Relaxed crystal structures

InAs (P63mc), relaxed in r2SCAN+rVV10:
{"group": "P6_3mc", "cell": {"a": 4.291, "c": 7.054}, "sites": [["In", "2b", "1/3", "2/3", 0], ["As", "2b", "1/3", "2/3", 0.3743]]}

InAs (P42/mnm), relaxed in r2SCAN+rVV10:
{"group": "P4_2/mnm", "cell": {"a": 7.416, "c": 4.312}, "sites": [["In", "4f", 0.1775, 0.1775, 0], ["As", "4g", 0.1816, 0.8184, 0]]}

InAs (Pnnm), relaxed in r2SCAN+rVV10:
{"group": "Pnnm", "cell": {"a": 7.018, "b": 7.43, "c": 4.311}, "sites": [["In", "4g", 0.1249, 0.2202, 0], ["As", "4g", 0.2388, 0.8738, 0]]}

InAs (Pbam), relaxed in r2SCAN+rVV10:
{"group": "Pbam", "cell": {"a": 14.964, "b": 7.143, "c": 4.304}, "sites": [["In", "4g", 0.0927, 0.329, 0], ["As", "4g", 0.0844, 0.7011, 0], ["As", "4h", 0.1705, 0.1958, 0.5], ["In", "4h", 0.1643, 0.8266, 0.5]]}

InAs (R3m), relaxed in r2SCAN+rVV10:
{"group": "R3m", "cell": {"a": 4.291, "c": 52.879}, "sites": [["In", "3a", 0, 0, 0], ["In", "3a", 0, 0, 0.1334], ["In", "3a", 0, 0, 0.2668], ["In", "3a", 0, 0, 0.4001], ["In", "3a", 0, 0, 0.5335], ["As", "3a", 0, 0, 0.05], ["As", "3a", 0, 0, 0.1834], ["As", "3a", 0, 0, 0.3166], ["As", "3a", 0, 0, 0.45], ["As", "3a", 0, 0, 0.5834]]}

InAs (Pbam), relaxed in r2SCAN+rVV10:
{"group": "Pbam", "cell": {"a": 29.839, "b": 7.095, "c": 4.298}, "sites": [["In", "4g", 0.046, 0.3265, 0], ["As", "4g", 0.0429, 0.7004, 0], ["As", "4h", 0.0851, 0.1942, 0.5], ["In", "4h", 0.0836, 0.8232, 0.5], ["In", "4h", 0.1679, 0.3238, 0.5], ["As", "4h", 0.1667, 0.6967, 0.5], ["As", "4g", 0.2089, 0.1963, 0], ["In", "4g", 0.2081, 0.8229, 0]]}

InAs (Pa-3), relaxed in r2SCAN+rVV10:
{"group": "Pa-3", "cell": {"a": 7.435}, "sites": [["In", "8c", 0.1574, 0.1574, 0.1574], ["As", "8c", 0.3604, 0.3604, 0.3604]]}

In7As5S3 (R3m), relaxed in r2SCAN:
{"group": "R3m", "cell": {"a": 8.491, "c": 20.405}, "sites": [["In", "3a", 0, 0, 0.5], ["In", "9b", 0.4957, 0.5043, 0.0032], ["In", "9b", 0.5142, 0.4858, 0.5016], ["As", "3a", 0, 0, 0.1045], ["As", "3a", 0, 0, 0.6277], ["As", "9b", 0.5028, 0.4972, 0.1314], ["S", "9b", 0.5046, 0.4954, 0.6271]]}

In7As5S3 (R3m), relaxed in r2SCAN+rVV10:
{"group": "R3m", "cell": {"a": 8.444, "c": 20.281}, "sites": [["In", "3a", 0, 0, 0.5], ["In", "9b", 0.4957, 0.5043, 0.0035], ["In", "9b", 0.5147, 0.4853, 0.5018], ["As", "3a", 0, 0, 0.103], ["As", "3a", 0, 0, 0.6279], ["As", "9b", 0.5032, 0.4968, 0.1319], ["S", "9b", 0.5034, 0.4966, 0.6276]]}

In7As5S3 (Cm), relaxed in r2SCAN+rVV10:
{"group": "Cm", "cell": {"a": 14.072, "b": 4.216, "c": 14.331, "beta": 101.9}, "sites": [["In", "2a", 0.262, 0, 0.875], ["In", "2a", 0.4844, 0, 0.7675], ["In", "2a", 0.7311, 0, 0.6251], ["In", "2a", -0.0266, 0, 0.4964], ["In", "2a", 0.2172, 0, 0.362], ["In", "2a", 0.4617, 0, 0.2294], ["In", "2a", 0.7233, 0, 0.1067], ["S", "2a", 0.1725, 0, 0.0147], ["S", "2a", 0.4367, 0, 0.9211], ["S", "2a", 0.9056, 0, 0.1335], ["As", "2a", 0.6756, 0, 0.7878], ["As", "2a", 0.921, 0, 0.661], ["As", "2a", 0.1628, 0, 0.5244], ["As", "2a", 0.4069, 0, 0.3929], ["As", "2a", 0.6514, 0, 0.2597]]}

In7As5S3 (P3m1), relaxed in r2SCAN+rVV10:
{"group": "P3m1", "cell": {"a": 4.189, "c": 26.586}, "sites": [["S", "1a", 0, 0, 0], ["In", "1b", "1/3", "2/3", 0.0342], ["As", "1b", "1/3", "2/3", 0.1317], ["In", "1c", "2/3", "1/3", 0.1684], ["As", "1c", "2/3", "1/3", 0.2658], ["In", "1a", 0, 0, 0.3022], ["S", "1a", 0, 0, 0.3935], ["In", "1b", "1/3", "2/3", 0.4501], ["As", "1c", "2/3", "1/3", 0.4946], ["In", "1c", "2/3", "1/3", 0.5914], ["As", "1a", 0, 0, 0.6291], ["In", "1a", 0, 0, 0.7263], ["As", "1b", "1/3", "2/3", 0.7633], ["In", "1b", "1/3", "2/3", 0.8605], ["S", "1c", "2/3", "1/3", 0.8954]]}

In7As5S3 (Cm), relaxed in r2SCAN+rVV10:
{"group": "Cm", "cell": {"a": 8.4, "b": 8.459, "c": 11.547, "beta": 90.82}, "sites": [["In", "2a", 0.5, 0, 0], ["In", "4b", 0.257, 0.2386, 0.2187], ["In", "2a", 0.0073, 0, 0.4852], ["In", "2a", 0.5086, 0, 0.4898], ["In", "4b", 0.265, 0.2495, 0.7549], ["As", "2a", 0.2129, 0, 0.076], ["S", "2a", 0.7631, 0, 0.1032], ["As", "4b", 0.5089, 0.2483, 0.3555], ["As", "2a", 0.2582, 0, 0.6235], ["As", "2a", 0.7636, 0, 0.6243], ["S", "4b", 0.5174, 0.2508, 0.8779]]}
